Relaxed structures from a DFT study of interstitial N at the coincidence interface of RhAl(110) with O-terminated α-quartz SiO2(0001)

They can include metastable forms and reference structures, such as a clean host or a free molecule. Learned potentials proposed many of the starting structures, and made any amorphous part.

A slab (Al61O72Rh61Si30, net moment 2.2 μB), relaxed in r2SCAN with the first 38 atoms held:
224
Lattice="0 8.4245 0 -14.8926 0 0 0 0 36.87" pbc="T T F"
Si -5.125 2.963 15.341
Si -7.641 7.001 15.289
Si -2.621 7.114 15.312
Si -10.2 2.523 15.372
Si -0.187 2.791 15.373
Si -12.622 6.789 15.406
O -1.437 8.027 15.895
O -3.936 3.695 16.121
O -11.61 2.44 16.175
O -14.025 6.661 16.205
O -8.972 6.839 16.205
O -6.437 7.47 16.239
O -1.427 2.673 16.416
O -6.325 2.757 16.416
O -9.073 2.814 16.507
O -14.063 3.468 16.507
O -3.625 6.866 16.564
O -11.574 7.216 16.624
Al -0.347 7.653 17.193
Al -12.498 3.417 17.413
Al -9.851 7.687 17.483
Al -3.614 3.521 17.828
Al -6.742 3.625 17.899
Al -0.682 3.595 17.859
Al -6.664 7.776 17.946
Al -9.608 3.59 18.023
Al -3.731 7.873 18.018
Rh -2.101 1.332 18.122
Al -12.581 7.77 18.12
Rh -14.122 1.272 18.214
Rh -8.294 1.284 18.189
Rh -11.154 1.368 18.217
Rh -5.258 1.433 18.183
Rh -11.219 5.459 18.215
Rh -14.065 5.607 18.196
Rh -8.239 5.644 18.19
Rh -5.18 5.597 18.221
Rh -2.212 5.625 18.195
O -0.913 3.67 6.385
O -12.56 4.79 6.402
O -6.097 4.883 6.5
O -4.099 1.245 6.64
O -2.696 1.281 6.564
O -11.093 4.776 6.592
O -8.343 1.849 6.703
O -1.597 4.755 6.808
O -5.123 5.99 7.162
O -7.556 2.556 7.919
Si -11.959 4.477 7.98
O -12.615 2.888 8.114
Si -6.112 5.105 8.099
Si -8.534 1.289 8.211
Si -3.446 1.461 8.195
Si -2.02 4.392 8.394
O -2.865 3.009 8.462
O -8.051 8.281 8.667
O -2.765 0.097 8.832
O -12.591 5.798 8.772
O -7.349 5.798 8.846
O -12.54 0.112 8.897
O -9.901 1.625 9.012
O -2.631 5.785 8.957
O -4.815 1.534 9.138
Si -12.927 1.662 9.083
O -5.449 4.113 9.148
O -10.719 4.205 9.105
O -0.665 4.12 9.265
O -14.458 1.675 9.574
Si -12.733 7.087 9.709
Si -7.84 7.054 9.708
Si -2.858 7.194 9.757
Si -10.368 2.89 9.895
Si -5.343 2.763 10.014
Si -0.362 2.911 10.272
O -9.213 6.624 10.429
O -14.182 7.027 10.411
O -11.922 2.281 10.481
O -4.306 7.032 10.464
O -6.828 2.411 10.606
O -11.684 7.159 10.95
O -6.819 7.528 10.854
O -1.705 2.375 10.952
O -1.784 7.385 10.966
O -9.362 3.133 11.101
O -4.304 3.096 11.213
O -14.172 3.426 11.377
Si -10.219 7.064 11.603
Si -0.332 7.203 11.623
Si -5.4 7.342 11.603
Si -7.862 2.96 11.723
Si -12.742 2.91 11.865
Si -2.883 2.909 11.937
O -9.754 0.077 12.19
O -7.38 4.39 12.257
O -5.071 0.299 12.386
O -11.898 4.149 12.369
O -14.774 0.053 12.539
O -2.425 4.335 12.535
O -0.353 5.943 12.647
O -5.494 6.128 12.671
O -12.76 1.694 12.888
O -7.995 1.905 12.925
O -10.216 6.025 12.858
O -2.979 1.789 13.08
Si -8.889 0.667 13.43
Si -6.393 4.998 13.396
Si -1.314 4.975 13.517
Si -13.736 0.625 13.63
Si -4.088 0.736 13.6
Si -11.07 4.862 13.571
O -5.488 3.817 14.006
O -7.894 8.007 14.046
O -0.39 3.786 14.131
O -3.354 7.818 14.072
O -10.172 3.75 14.296
O -12.77 7.926 14.265
O -9.926 1.149 14.578
O -7.289 5.58 14.598
O -12.108 5.449 14.673
O -2.023 5.72 14.744
O -14.495 1.406 14.815
O -4.837 1.445 14.827
Al -0.719 1.444 20.143
Al -6.706 1.461 20.133
Al -3.686 1.472 20.081
Rh -2.2 3.544 20.119
Rh -14.127 3.567 20.133
Al -6.683 5.683 20.123
Al -0.729 5.675 20.113
Al -9.661 1.45 20.17
Al -12.637 1.463 20.167
Rh -11.142 3.546 20.185
Rh -8.15 3.574 20.157
Rh -5.185 3.57 20.158
Al -12.633 5.651 20.19
Al -9.665 5.678 20.161
Al -3.692 5.67 20.15
Rh -14.136 7.745 20.191
Rh -11.119 7.766 20.183
Rh -8.163 7.78 20.183
Rh -5.187 7.798 20.161
Rh -2.221 7.802 20.171
Al -12.637 3.563 22.226
Al -9.662 3.569 22.226
Al -6.661 3.573 22.226
Al -3.696 3.568 22.209
Al -0.713 3.567 22.197
Rh -2.208 5.669 22.248
Al -12.634 7.777 22.219
Al -9.639 7.781 22.245
Al -6.685 7.789 22.221
Al -3.689 7.793 22.214
Al -0.729 7.779 22.229
Rh -14.123 1.459 22.256
Rh -11.145 1.46 22.286
Rh -8.165 1.482 22.271
Rh -5.182 1.467 22.255
Rh -2.211 1.482 22.262
Rh -14.13 5.672 22.269
Rh -11.14 5.677 22.277
Rh -8.159 5.672 22.27
Rh -5.187 5.692 22.26
Al -0.717 1.47 24.347
Rh -14.121 3.576 24.334
Rh -8.169 3.576 24.347
Rh -5.187 3.581 24.34
Rh -2.206 3.585 24.34
Al -3.698 5.679 24.346
Rh -14.121 7.788 24.334
Rh -11.139 7.786 24.349
Rh -8.162 7.796 24.35
Rh -2.213 7.786 24.338
Al -12.641 1.469 24.372
Al -9.66 1.472 24.371
Al -6.667 1.474 24.356
Al -3.692 1.477 24.365
Rh -11.143 3.579 24.354
Al -12.634 5.68 24.354
Al -9.648 5.68 24.363
Al -6.681 5.683 24.355
Al -0.719 5.681 24.356
Rh -5.19 7.791 24.35
Rh -14.132 1.455 26.422
Rh -11.145 1.473 26.433
Rh -8.166 1.471 26.421
Rh -5.189 1.504 26.435
Rh -2.185 1.478 26.424
Rh -14.107 5.696 26.4
Rh -11.139 5.68 26.421
Rh -8.167 5.686 26.422
Rh -5.198 5.656 26.42
Rh -2.216 5.676 26.412
Al -12.639 3.574 26.48
Al -9.655 3.577 26.491
Al -6.707 3.578 26.471
Al -3.694 3.574 26.481
Al -0.692 3.565 26.466
Al -12.611 7.793 26.458
Al -9.657 7.789 26.486
Al -6.679 7.791 26.482
Al -3.72 7.797 26.451
Al -0.713 7.804 26.472
Rh -11.151 3.557 28.48
Rh -8.162 3.576 28.487
Rh -14.123 3.669 28.46
Rh -2.217 3.66 28.521
Rh -14.099 7.689 28.474
Rh -2.21 7.7 28.467
Rh -11.148 7.798 28.477
Rh -8.168 7.788 28.478
Rh -5.201 7.803 28.459
Al -3.579 1.401 28.555
Al -12.767 1.475 28.639
Al -9.656 1.468 28.63
Al -6.696 1.462 28.649
Rh -5.2 3.561 28.552
Al -12.595 5.668 28.645
Al -9.666 5.679 28.631
Al -6.686 5.692 28.65
Al -3.74 5.741 28.562
Al -0.702 5.669 28.603
Rh -0.672 1.501 28.839
Al -0.713 8.133 30.341
Al -3.681 3.572 30.367

A slab (Al61NO72Rh61Si30, net moment 1 μB), relaxed in r2SCAN with the first 38 atoms held:
225
Lattice="0 8.4245 0 -14.8926 0 0 0 0 36.87" pbc="T T F"
Si -5.125 2.963 15.341
Si -7.641 7.001 15.289
Si -2.621 7.114 15.312
Si -10.2 2.523 15.372
Si -0.187 2.791 15.373
Si -12.622 6.789 15.406
O -1.437 8.027 15.895
O -3.936 3.695 16.121
O -11.61 2.44 16.175
O -14.025 6.661 16.205
O -8.972 6.839 16.205
O -6.437 7.47 16.239
O -1.427 2.673 16.416
O -6.325 2.757 16.416
O -9.073 2.814 16.507
O -14.063 3.468 16.507
O -3.625 6.866 16.564
O -11.574 7.216 16.624
Al -0.347 7.653 17.193
Al -12.498 3.417 17.413
Al -9.851 7.687 17.483
Al -3.614 3.521 17.828
Al -6.742 3.625 17.899
Al -0.682 3.595 17.859
Al -6.664 7.776 17.946
Al -9.608 3.59 18.023
Al -3.731 7.873 18.018
Rh -2.101 1.332 18.122
Al -12.581 7.77 18.12
Rh -14.122 1.272 18.214
Rh -8.294 1.284 18.189
Rh -11.154 1.368 18.217
Rh -5.258 1.433 18.183
Rh -11.219 5.459 18.215
Rh -14.065 5.607 18.196
Rh -8.239 5.644 18.19
Rh -5.18 5.597 18.221
Rh -2.212 5.625 18.195
N -8.278 1.724 6.139
O -9.154 0.712 6.41
O -2.665 1.038 6.506
O -4.021 1.056 6.666
O -6.128 5.548 6.681
O -11.07 5.684 6.65
O -13.589 1.486 6.799
O -1.935 4.687 6.765
O -7.733 1.985 7.38
O -12.579 2.325 7.731
O -10.105 6.469 7.673
O -5.221 6.458 7.663
Si -8.736 0.787 8.043
Si -3.395 1.281 8.247
Si -11.051 5.256 8.212
Si -2.027 4.274 8.297
Si -6.061 5.206 8.262
Si -13.461 1.121 8.375
O -2.76 2.782 8.438
O -10.386 3.89 8.693
O -7.978 7.991 8.689
O -5.366 3.9 8.825
O -12.761 8.181 8.826
O -2.738 8.318 8.822
O -9.831 1.361 9.05
O -0.611 3.989 9.091
O -2.645 5.569 9.133
O -4.764 1.386 9.173
O -7.313 5.517 9.23
O -12.261 5.625 9.201
O -14.648 1.46 9.4
Si -10.305 2.719 9.796
Si -2.871 7.028 9.811
Si -5.272 2.71 9.922
Si -7.873 6.885 9.869
Si -12.759 6.989 9.919
Si -0.327 2.805 10.129
O -11.732 2.41 10.485
O -9.328 6.558 10.499
O -14.22 6.783 10.526
O -4.351 6.966 10.494
O -6.742 2.437 10.553
O -1.659 2.395 10.937
O -9.248 3.149 10.927
O -1.816 7.319 11.028
O -6.888 7.465 10.998
O -4.244 3.163 11.088
O -11.748 7.339 11.133
O -14.105 3.282 11.199
Si -7.808 2.978 11.64
Si -12.651 2.886 11.74
Si -10.264 7.102 11.708
Si -0.368 7.158 11.699
Si -5.412 7.317 11.655
Si -2.853 2.937 11.873
O -9.683 0.088 12.213
O -7.354 4.406 12.226
O -5.071 0.292 12.394
O -12.006 4.197 12.408
O -14.746 0.049 12.514
O -2.447 4.354 12.533
O -12.718 1.693 12.828
O -0.379 5.968 12.788
O -5.461 6.125 12.751
O -7.961 1.94 12.87
O -10.272 6.052 12.945
O -3.01 1.821 13.02
Si -8.824 0.707 13.432
Si -6.403 4.99 13.404
Si -13.695 0.651 13.588
Si -4.073 0.752 13.585
Si -11.132 4.846 13.59
Si -1.363 4.958 13.558
O -5.512 3.801 14.012
O -0.432 3.771 14.14
O -3.316 7.844 14.066
O -7.84 8.046 14.07
O -10.2 3.739 14.289
O -12.762 7.929 14.268
O -9.871 1.16 14.586
O -7.318 5.575 14.596
O -12.132 5.418 14.738
O -14.461 1.425 14.792
O -4.808 1.447 14.834
O -2.083 5.682 14.795
Al -0.719 1.443 20.142
Al -6.706 1.46 20.132
Al -3.686 1.471 20.08
Rh -2.2 3.542 20.118
Rh -14.127 3.568 20.134
Al -6.683 5.682 20.123
Al -3.691 5.668 20.149
Al -0.728 5.674 20.113
Al -9.661 1.45 20.17
Al -12.637 1.463 20.166
Rh -11.142 3.546 20.185
Rh -8.149 3.574 20.157
Rh -5.185 3.57 20.158
Al -12.632 5.651 20.189
Al -9.666 5.677 20.16
Rh -14.135 7.744 20.19
Rh -11.119 7.767 20.183
Rh -8.162 7.779 20.183
Rh -5.186 7.797 20.161
Rh -2.221 7.801 20.171
Al -12.637 3.562 22.226
Al -9.662 3.568 22.226
Al -6.661 3.572 22.226
Al -3.695 3.567 22.209
Al -0.712 3.567 22.197
Rh -2.207 5.668 22.248
Al -12.634 7.777 22.219
Al -9.638 7.781 22.245
Al -6.685 7.788 22.221
Al -3.689 7.792 22.214
Al -0.728 7.778 22.229
Rh -14.123 1.459 22.255
Rh -11.145 1.46 22.287
Rh -8.165 1.481 22.271
Rh -5.182 1.466 22.255
Rh -2.211 1.481 22.262
Rh -14.13 5.672 22.27
Rh -11.14 5.677 22.277
Rh -8.159 5.672 22.27
Rh -5.187 5.691 22.259
Al -0.717 1.469 24.346
Rh -14.121 3.575 24.333
Rh -8.168 3.576 24.346
Rh -5.187 3.581 24.34
Rh -2.205 3.584 24.34
Al -3.697 5.678 24.346
Rh -14.121 7.787 24.334
Rh -11.139 7.786 24.349
Rh -8.161 7.795 24.35
Rh -5.19 7.791 24.35
Rh -2.213 7.785 24.337
Al -12.641 1.469 24.372
Al -9.659 1.472 24.371
Al -6.667 1.474 24.356
Al -3.691 1.477 24.365
Rh -11.143 3.578 24.354
Al -12.633 5.679 24.354
Al -9.648 5.68 24.363
Al -6.681 5.682 24.355
Al -0.718 5.681 24.356
Rh -14.131 1.455 26.422
Rh -11.145 1.472 26.433
Rh -8.166 1.47 26.421
Rh -5.189 1.503 26.435
Rh -2.184 1.478 26.423
Rh -14.107 5.696 26.4
Rh -11.138 5.679 26.421
Rh -8.167 5.685 26.421
Rh -5.198 5.655 26.42
Rh -2.216 5.675 26.412
Al -12.639 3.574 26.479
Al -9.654 3.576 26.491
Al -6.707 3.577 26.47
Al -3.693 3.573 26.48
Al -0.691 3.565 26.466
Al -12.611 7.793 26.458
Al -9.657 7.788 26.486
Al -6.678 7.791 26.482
Al -3.72 7.796 26.45
Al -0.712 7.803 26.472
Rh -11.151 3.556 28.48
Rh -8.162 3.575 28.487
Rh -14.123 3.668 28.46
Rh -2.216 3.659 28.521
Rh -14.099 7.689 28.474
Rh -2.209 7.699 28.466
Rh -11.148 7.797 28.477
Rh -8.168 7.788 28.478
Rh -5.201 7.802 28.459
Al -3.578 1.401 28.555
Al -12.767 1.474 28.639
Al -9.656 1.467 28.63
Al -6.695 1.461 28.649
Rh -5.2 3.56 28.552
Al -12.594 5.667 28.645
Al -9.665 5.678 28.631
Al -6.686 5.691 28.65
Al -3.74 5.74 28.562
Al -0.702 5.668 28.603
Rh -0.672 1.5 28.839
Al -0.713 8.132 30.341
Al -3.681 3.572 30.367

A slab (Al61NO72Rh61Si30, net moment 1 μB), relaxed in r2SCAN with the first 38 atoms held:
225
Lattice="0 8.4245 0 -14.8926 0 0 0 0 36.87" pbc="T T F"
Si -5.125 2.963 15.341
Si -7.641 7.001 15.289
Si -2.621 7.114 15.312
Si -10.2 2.523 15.372
Si -0.187 2.791 15.373
Si -12.622 6.789 15.406
O -1.437 8.027 15.895
O -3.936 3.695 16.121
O -11.61 2.44 16.175
O -14.025 6.661 16.205
O -8.972 6.839 16.205
O -6.437 7.47 16.239
O -1.427 2.673 16.416
O -6.325 2.757 16.416
O -9.073 2.814 16.507
O -14.063 3.468 16.507
O -3.625 6.866 16.564
O -11.574 7.216 16.624
Al -0.347 7.653 17.193
Al -12.498 3.417 17.413
Al -9.851 7.687 17.483
Al -3.614 3.521 17.828
Al -6.742 3.625 17.899
Al -0.682 3.595 17.859
Al -6.664 7.776 17.946
Al -9.608 3.59 18.023
Al -3.731 7.873 18.018
Rh -2.101 1.332 18.122
Al -12.581 7.77 18.12
Rh -14.122 1.272 18.214
Rh -8.294 1.284 18.189
Rh -11.154 1.368 18.217
Rh -5.258 1.433 18.183
Rh -11.219 5.459 18.215
Rh -14.065 5.607 18.196
Rh -8.239 5.644 18.19
Rh -5.18 5.597 18.221
Rh -2.212 5.625 18.195
N -13.335 1.945 6.38
O -2.717 1.053 6.503
O -8.461 1.476 6.633
O -6.151 5.425 6.628
O -11.156 5.624 6.633
O -14.164 0.913 6.729
O -4.071 1.071 6.678
O -1.903 4.662 6.756
O -12.697 2.222 7.592
O -10.148 6.449 7.587
O -5.245 6.37 7.578
O -7.554 2.222 7.74
Si -8.528 0.993 8.177
Si -3.418 1.289 8.248
Si -11.045 5.242 8.203
Si -6.109 5.156 8.221
Si -13.602 1.001 8.319
Si -2.036 4.277 8.295
O -2.771 2.79 8.434
O -10.384 3.883 8.695
O -7.961 8.02 8.669
O -12.787 8.16 8.822
O -2.741 8.327 8.811
O -5.377 3.908 8.871
O -9.798 1.355 9.104
O -0.616 3.987 9.092
O -2.639 5.583 9.114
O -4.759 1.387 9.209
O -7.349 5.526 9.183
O -12.242 5.615 9.215
O -14.68 1.465 9.393
Si -10.296 2.721 9.807
Si -7.875 6.904 9.828
Si -2.873 7.037 9.8
Si -5.293 2.707 9.946
Si -12.75 6.97 9.931
Si -0.349 2.811 10.142
O -11.745 2.421 10.467
O -9.33 6.58 10.473
O -14.213 6.77 10.532
O -4.343 6.97 10.493
O -6.761 2.42 10.581
O -1.681 2.401 10.94
O -9.269 3.176 10.962
O -1.807 7.324 11.011
O -6.887 7.447 10.982
O -4.268 3.161 11.118
O -11.745 7.353 11.133
O -14.116 3.266 11.204
Si -5.416 7.314 11.646
Si -12.651 2.881 11.732
Si -7.824 2.986 11.659
Si -10.253 7.106 11.694
Si -0.368 7.155 11.698
Si -2.873 2.937 11.887
O -9.681 0.088 12.22
O -7.351 4.412 12.231
O -5.079 0.288 12.393
O -12.019 4.195 12.409
O -14.745 0.047 12.51
O -2.456 4.352 12.544
O -12.715 1.687 12.82
O -0.389 5.968 12.788
O -5.457 6.128 12.75
O -7.975 1.954 12.895
O -10.269 6.043 12.924
O -3.012 1.814 13.029
Si -8.828 0.708 13.441
Si -6.398 4.995 13.404
Si -13.693 0.651 13.585
Si -4.082 0.746 13.586
Si -11.131 4.845 13.58
Si -1.368 4.957 13.563
O -5.508 3.804 14.015
O -0.432 3.772 14.141
O -3.321 7.84 14.067
O -7.84 8.048 14.074
O -10.204 3.736 14.286
O -12.765 7.93 14.27
O -9.878 1.153 14.597
O -7.313 5.575 14.599
O -12.125 5.423 14.733
O -14.461 1.427 14.787
O -4.813 1.445 14.836
O -2.081 5.681 14.803
Al -0.718 1.443 20.142
Al -6.706 1.46 20.132
Al -3.685 1.471 20.08
Rh -2.2 3.542 20.118
Rh -14.126 3.568 20.134
Al -6.683 5.682 20.123
Al -3.691 5.668 20.149
Al -0.728 5.674 20.113
Al -9.66 1.449 20.17
Al -12.637 1.463 20.166
Rh -11.141 3.545 20.185
Rh -8.149 3.574 20.157
Rh -5.185 3.57 20.158
Al -12.632 5.651 20.189
Al -9.666 5.677 20.16
Rh -14.135 7.744 20.19
Rh -11.119 7.767 20.183
Rh -8.162 7.779 20.183
Rh -5.186 7.797 20.161
Rh -2.221 7.801 20.171
Al -12.636 3.562 22.226
Al -9.662 3.568 22.226
Al -6.661 3.572 22.226
Al -3.695 3.567 22.209
Al -0.712 3.566 22.196
Rh -2.207 5.668 22.248
Al -12.634 7.777 22.219
Al -9.638 7.781 22.245
Al -6.685 7.788 22.221
Al -3.689 7.792 22.214
Al -0.728 7.778 22.229
Rh -14.123 1.458 22.255
Rh -11.145 1.46 22.287
Rh -8.165 1.481 22.271
Rh -5.182 1.466 22.255
Rh -2.211 1.481 22.262
Rh -14.13 5.672 22.27
Rh -11.139 5.677 22.277
Rh -8.159 5.672 22.27
Rh -5.187 5.691 22.259
Al -0.717 1.469 24.346
Rh -14.12 3.575 24.333
Rh -8.168 3.576 24.346
Rh -5.186 3.58 24.34
Rh -2.205 3.584 24.34
Al -3.697 5.678 24.346
Rh -14.121 7.787 24.333
Rh -11.138 7.785 24.349
Rh -8.161 7.795 24.35
Rh -5.19 7.791 24.35
Rh -2.213 7.785 24.337
Al -12.641 1.469 24.372
Al -9.659 1.472 24.371
Al -6.667 1.474 24.356
Al -3.691 1.477 24.365
Rh -11.143 3.578 24.354
Al -12.633 5.679 24.354
Al -9.648 5.68 24.363
Al -6.681 5.682 24.355
Al -0.718 5.681 24.355
Rh -14.131 1.455 26.422
Rh -11.145 1.472 26.433
Rh -8.166 1.47 26.421
Rh -5.188 1.503 26.435
Rh -2.184 1.477 26.423
Rh -14.107 5.696 26.4
Rh -11.138 5.679 26.421
Rh -8.167 5.685 26.422
Rh -5.198 5.655 26.42
Rh -2.216 5.675 26.412
Al -12.639 3.574 26.479
Al -9.654 3.576 26.491
Al -6.707 3.577 26.47
Al -3.693 3.573 26.48
Al -0.691 3.564 26.465
Al -12.611 7.793 26.458
Al -9.657 7.788 26.486
Al -6.678 7.791 26.482
Al -3.72 7.796 26.45
Al -0.712 7.803 26.472
Rh -11.151 3.556 28.48
Rh -8.161 3.575 28.487
Rh -14.123 3.668 28.46
Rh -2.216 3.659 28.521
Rh -14.099 7.688 28.474
Rh -2.209 7.699 28.466
Rh -11.148 7.797 28.477
Rh -8.168 7.787 28.478
Rh -5.2 7.802 28.459
Al -3.578 1.4 28.555
Al -12.767 1.474 28.639
Al -9.656 1.467 28.63
Al -6.695 1.461 28.649
Rh -5.2 3.56 28.551
Al -12.594 5.667 28.645
Al -9.665 5.678 28.631
Al -6.686 5.691 28.65
Al -3.739 5.74 28.562
Al -0.702 5.668 28.603
Rh -0.672 1.5 28.84
Al -0.713 8.131 30.341
Al -3.681 3.572 30.367

A slab (Al61NO72Rh61Si30, net moment 2.4 μB), relaxed in r2SCAN with the first 38 atoms held:
225
Lattice="0 8.4245 0 -14.8926 0 0 0 0 36.87" pbc="T T F"
Si -5.125 2.963 15.341
Si -7.641 7.001 15.289
Si -2.621 7.114 15.312
Si -10.2 2.523 15.372
Si -0.187 2.791 15.373
Si -12.622 6.789 15.406
O -1.437 8.027 15.895
O -3.936 3.695 16.121
O -11.61 2.44 16.175
O -14.025 6.661 16.205
O -8.972 6.839 16.205
O -6.437 7.47 16.239
O -1.427 2.673 16.416
O -6.325 2.757 16.416
O -9.073 2.814 16.507
O -14.063 3.468 16.507
O -3.625 6.866 16.564
O -11.574 7.216 16.624
Al -0.347 7.653 17.193
Al -12.498 3.417 17.413
Al -9.851 7.687 17.483
Al -3.614 3.521 17.828
Al -6.742 3.625 17.899
Al -0.682 3.595 17.859
Al -6.664 7.776 17.946
Al -9.608 3.59 18.023
Al -3.731 7.873 18.018
Rh -2.101 1.332 18.122
Al -12.581 7.77 18.12
Rh -14.122 1.272 18.214
Rh -8.294 1.284 18.189
Rh -11.154 1.368 18.217
Rh -5.258 1.433 18.183
Rh -11.219 5.459 18.215
Rh -14.065 5.607 18.196
Rh -8.239 5.644 18.19
Rh -5.18 5.597 18.221
Rh -2.212 5.625 18.195
N -10.874 5.928 6.135
O -2.706 1.06 6.502
O -11.725 4.911 6.47
O -6.199 5.342 6.604
O -4.059 1.077 6.676
O -8.448 1.54 6.661
O -13.532 1.601 6.836
O -1.899 4.683 6.763
O -10.3 6.243 7.349
O -5.27 6.326 7.492
O -7.532 2.265 7.772
O -12.562 2.401 7.834
Si -11.258 5.051 8.085
Si -8.496 1.024 8.196
Si -3.412 1.296 8.249
Si -6.113 5.137 8.205
Si -2.03 4.281 8.296
Si -13.454 1.161 8.398
O -2.77 2.795 8.439
O -7.951 8.025 8.636
O -10.416 3.886 8.742
O -12.761 8.201 8.799
O -2.743 8.329 8.809
O -5.367 3.922 8.894
O -9.766 1.359 9.131
O -0.62 3.992 9.106
O -12.335 5.642 9.101
O -2.645 5.586 9.112
O -4.762 1.391 9.202
O -7.346 5.538 9.164
O -14.664 1.459 9.404
Si -10.293 2.707 9.843
Si -7.865 6.917 9.811
Si -2.875 7.039 9.798
Si -12.773 6.996 9.883
Si -5.285 2.706 9.954
Si -0.343 2.804 10.14
O -9.322 6.599 10.446
O -11.731 2.387 10.512
O -14.228 6.805 10.503
O -4.351 6.973 10.481
O -6.758 2.418 10.582
O -1.672 2.389 10.944
O -9.261 3.191 10.973
O -1.82 7.327 11.017
O -6.885 7.464 10.966
O -4.261 3.148 11.128
O -11.745 7.299 11.087
O -14.109 3.272 11.201
Si -5.416 7.321 11.638
Si -7.816 2.983 11.667
Si -10.255 7.095 11.671
Si -0.373 7.161 11.688
Si -12.659 2.878 11.754
Si -2.861 2.928 11.892
O -9.707 0.082 12.216
O -7.344 4.408 12.237
O -5.073 0.294 12.386
O -12.02 4.195 12.412
O -14.752 0.046 12.514
O -2.448 4.347 12.543
O -5.463 6.136 12.742
O -12.728 1.689 12.843
O -0.379 5.96 12.766
O -7.98 1.938 12.887
O -10.261 6.033 12.901
O -3.001 1.81 13.038
Si -8.842 0.697 13.434
Si -6.392 4.998 13.407
Si -13.706 0.646 13.594
Si -4.08 0.746 13.586
Si -11.124 4.846 13.578
Si -1.357 4.958 13.555
O -5.499 3.809 14.015
O -0.422 3.774 14.139
O -3.327 7.837 14.068
O -7.853 8.037 14.065
O -10.2 3.735 14.283
O -12.769 7.926 14.267
O -9.883 1.153 14.593
O -7.308 5.575 14.602
O -12.114 5.429 14.729
O -14.473 1.419 14.796
O -4.818 1.446 14.831
O -2.071 5.687 14.793
Al -0.719 1.443 20.142
Al -6.706 1.46 20.132
Al -3.686 1.471 20.08
Rh -2.2 3.542 20.118
Rh -14.127 3.568 20.134
Al -6.683 5.682 20.123
Al -3.691 5.668 20.149
Al -0.728 5.674 20.113
Al -9.661 1.45 20.17
Al -12.637 1.463 20.166
Rh -11.141 3.546 20.185
Rh -8.149 3.574 20.157
Rh -5.185 3.57 20.158
Al -12.632 5.651 20.189
Al -9.666 5.677 20.16
Rh -14.135 7.744 20.19
Rh -11.119 7.767 20.183
Rh -8.162 7.779 20.183
Rh -5.186 7.797 20.161
Rh -2.221 7.801 20.171
Al -12.637 3.562 22.226
Al -9.662 3.568 22.226
Al -6.661 3.572 22.226
Al -3.695 3.567 22.209
Al -0.712 3.567 22.197
Rh -2.207 5.668 22.248
Al -12.634 7.777 22.219
Al -9.638 7.781 22.245
Al -6.685 7.788 22.221
Al -3.689 7.792 22.214
Al -0.728 7.778 22.229
Rh -14.123 1.459 22.255
Rh -11.145 1.46 22.287
Rh -8.165 1.481 22.271
Rh -5.182 1.466 22.255
Rh -2.211 1.481 22.262
Rh -14.13 5.672 22.27
Rh -11.14 5.677 22.277
Rh -8.159 5.672 22.27
Rh -5.187 5.691 22.259
Al -0.717 1.469 24.346
Rh -14.121 3.575 24.333
Rh -8.168 3.576 24.346
Rh -5.187 3.581 24.34
Rh -2.205 3.584 24.34
Al -3.697 5.678 24.346
Rh -14.121 7.787 24.334
Rh -11.139 7.785 24.349
Rh -8.161 7.795 24.35
Rh -5.19 7.791 24.35
Rh -2.213 7.785 24.337
Al -12.641 1.469 24.372
Al -9.659 1.472 24.371
Al -6.667 1.474 24.356
Al -3.691 1.477 24.365
Rh -11.143 3.578 24.354
Al -12.633 5.679 24.354
Al -9.648 5.68 24.363
Al -6.681 5.682 24.355
Al -0.718 5.681 24.356
Rh -14.131 1.455 26.422
Rh -11.145 1.472 26.433
Rh -8.166 1.47 26.421
Rh -5.189 1.503 26.435
Rh -2.184 1.478 26.423
Rh -14.107 5.696 26.4
Rh -11.138 5.679 26.421
Rh -8.167 5.685 26.421
Rh -5.198 5.655 26.42
Rh -2.216 5.675 26.412
Al -12.639 3.574 26.479
Al -9.654 3.576 26.491
Al -6.707 3.577 26.47
Al -3.693 3.573 26.48
Al -0.691 3.565 26.466
Al -12.611 7.793 26.458
Al -9.657 7.788 26.486
Al -6.678 7.791 26.482
Al -3.72 7.796 26.45
Al -0.712 7.803 26.472
Rh -11.151 3.556 28.48
Rh -8.162 3.575 28.487
Rh -14.123 3.668 28.46
Rh -2.216 3.659 28.521
Rh -14.099 7.689 28.474
Rh -2.209 7.699 28.466
Rh -11.148 7.797 28.477
Rh -8.168 7.788 28.478
Rh -5.201 7.802 28.459
Al -3.578 1.401 28.555
Al -12.767 1.474 28.639
Al -9.656 1.467 28.63
Al -6.695 1.461 28.649
Rh -5.2 3.56 28.552
Al -12.594 5.667 28.645
Al -9.665 5.678 28.631
Al -6.686 5.691 28.65
Al -3.739 5.74 28.562
Al -0.702 5.668 28.603
Rh -0.672 1.5 28.839
Al -0.713 8.132 30.341
Al -3.681 3.572 30.367
